Relaxed surfaces of PbS (Fm-3m)

Miller indices refer to the conventional cell with roughly a = 5.9 Å. A slab's termination, or an adsorbate's site, needn't be the most stable one. Unless it was free, the lattice is the bulk crystal's, which may come from another functional.

A (100) slab (5 Pb and 5 S atoms), relaxed in r2SCAN+rVV10:
10
Lattice="4.2012 0 0 0 4.2012 0 0 0 26.3028" pbc="T T F"
Pb 0 0 7.301
S 2.101 2.101 7.326
S 0 0 10.094
Pb 2.101 2.101 10.126
Pb 0 0 13.151
S 2.101 2.101 13.151
S 0 0 16.208
Pb 2.101 2.101 16.177
Pb 0 0 19.002
S 2.101 2.101 18.977

A (110) slab (14 Pb and 14 S atoms), relaxed in r2SCAN+rVV10:
28
Lattice="5.9414 0 0 0 8.4024 0 0 0 29.1242" pbc="T T F"
Pb 0 8.368 7.391
S 2.971 8.381 7.385
S 0 1.924 9.228
Pb 2.971 1.948 9.235
Pb 2.971 6.363 9.232
S 0 6.41 9.302
S 2.971 8.344 11.198
Pb 0 4.232 11.382
Pb 0 8.377 11.352
S 2.971 4.234 11.569
S 0 6.196 13.403
Pb 2.971 2.137 13.526
Pb 2.971 6.22 13.518
S 0 2.172 13.564
Pb 0 0.082 15.606
S 2.971 4.13 15.561
Pb 0 4.165 15.598
S 2.971 0.106 15.721
S 0 2.067 17.556
Pb 2.971 2.07 17.742
Pb 2.971 6.327 17.772
S 0 6.36 17.926
S 2.971 8.295 19.822
Pb 0 4.353 19.889
S 2.971 4.378 19.896
Pb 0 8.341 19.892
S 0 6.323 21.739
Pb 2.971 6.336 21.733

A (311) slab (18 Pb and 18 S atoms), relaxed in r2SCAN+rVV10:
36
Lattice="7.2767 0 0 2.4256 8.0447 0 0 0 30.5426" pbc="T T F"
Pb 2.606 8.034 7.508
S 2.322 1.361 8.217
S 3.579 5.638 8.224
Pb 4.866 3.034 9.037
Pb 5.962 6.97 9.018
S 6.104 0.434 9.876
S 7.231 4.338 9.94
Pb 1.23 1.893 10.736
Pb 2.391 5.813 10.714
S 3.742 3.29 11.485
S 4.948 7.271 11.56
Pb 6.099 4.755 12.534
Pb 4.874 0.722 12.616
S 7.24 2.184 13.585
S 8.439 6.254 13.593
Pb 2.434 3.677 14.41
Pb 3.626 7.669 14.394
S 3.638 1.097 15.271
S 4.851 5.119 15.271
Pb 6.077 2.57 16.148
Pb 7.268 6.562 16.132
S 1.263 3.984 16.95
S 0.036 0.01 16.958
Pb 2.403 1.472 17.927
Pb 3.603 5.483 18.009
S 4.755 2.968 18.983
S 5.96 6.949 19.057
Pb 6.047 0.301 19.807
Pb 7.312 4.426 19.828
S 2.471 5.901 20.603
S 1.172 1.76 20.666
Pb 3.74 3.269 21.525
Pb 4.837 7.205 21.506
S 4.955 0.833 22.325
S 6.123 4.601 22.319
Pb 7.096 2.205 23.035

A (210) slab (24 Pb and 24 S atoms), relaxed in r2SCAN+rVV10:
48
Lattice="5.9414 0 0 0 13.2853 0 0 0 30.3624" pbc="T T F"
Pb 0 13.225 7.27
S 2.971 13.208 7.415
S 0 2.321 8.507
Pb 2.971 2.433 8.477
Pb 0 9.27 8.526
S 2.971 9.296 8.66
S 0 11.787 9.606
Pb 0 5.295 9.738
Pb 2.971 11.814 9.758
S 2.971 5.345 9.933
S 0 7.93 10.875
Pb 2.971 7.939 11.021
Pb 0 1.361 11.124
S 2.971 1.501 11.072
S 0 4.036 12.124
Pb 2.971 4.055 12.335
Pb 0 10.589 12.614
S 2.971 10.582 12.781
Pb 2.971 13.223 13.842
Pb 0 6.667 13.889
S 0 13.122 13.893
S 2.971 6.665 14.062
S 0 9.261 15.049
Pb 0 2.684 15.163
Pb 2.971 9.273 15.199
S 2.971 2.695 15.314
S 0 5.292 16.3
Pb 2.971 5.29 16.473
Pb 0 12.02 16.52
S 2.971 12.12 16.47
S 0 1.375 17.582
Pb 2.971 1.368 17.748
Pb 0 7.902 18.027
S 2.971 7.921 18.238
Pb 2.971 10.596 19.239
Pb 0 4.018 19.342
S 0 10.456 19.291
S 2.971 4.027 19.487
S 0 6.612 20.43
Pb 0 0.143 20.604
Pb 2.971 6.662 20.625
S 2.971 0.17 20.757
S 0 2.661 21.703
Pb 2.971 2.687 21.837
Pb 0 9.523 21.886
S 2.971 9.636 21.855
S 0 12.034 22.948
Pb 2.971 12.017 23.092

A (111) slab (10 Pb and 10 S atoms), relaxed in r2SCAN+rVV10:
20
Lattice="4.2012 0 0 0 7.2767 0 0 0 31.5713" pbc="T T F"
Pb 0 7.123 7.546
S 2.101 1.081 8.836
S 0 4.943 8.994
Pb 2.101 5.983 10.617
Pb 0 2.407 10.673
S 2.101 3.567 12.324
S 0 0.064 12.387
Pb 2.101 1.192 14.062
Pb 0 4.843 14.082
S 0 2.426 15.786
S 2.101 6.064 15.786
Pb 0 0.008 17.49
Pb 2.101 3.659 17.51
S 2.101 1.284 19.248
S 0 4.787 19.184
Pb 0 2.445 20.898
Pb 2.101 6.145 20.954
S 0 7.185 22.577
S 2.101 3.77 22.735
Pb 0 5.004 24.025

A (100) slab (7 Pb and 7 S atoms), relaxed in r2SCAN+rVV10 with the first 6 atoms held:
14
Lattice="4.2012 0 0 0 4.2012 0 0 0 32.2442" pbc="T T F"
Pb 0 0 13.151
S 2.101 2.101 13.151
S 0 0 16.122
Pb 2.101 2.101 16.122
Pb 0 0 19.093
S 2.101 2.101 19.093
Pb 0 0 7.259
S 2.101 2.101 7.298
S 0 0 10.032
Pb 2.101 2.101 10.075
S 0 0 22.212
Pb 2.101 2.101 22.169
S 2.101 2.101 24.946
Pb 0 0 24.986
